Relaxed surfaces of Cu5S3 (R-3m)

Miller indices refer to the conventional cell with roughly a = 3.8 Å, c = 31.1 Å. A slab's termination, or an adsorbate's site, needn't be the most stable one. Unless it was free, the lattice is the bulk crystal's, which may come from another functional.

A (0001) slab (Cu5S3), relaxed in PBEsol with the first 2 atoms held:
8
Lattice="3.7517 0 0 -1.8758 3.2491 0 0 0 22.3376" pbc="T T F"
Cu 0 2.166 10.934
S 0 0 11.366
S 0 0 7.089
Cu 1.876 1.083 7.451
Cu 0 0 9.219
Cu 0 0 13.573
S 1.876 1.083 14.829
Cu 0 2.166 14.751
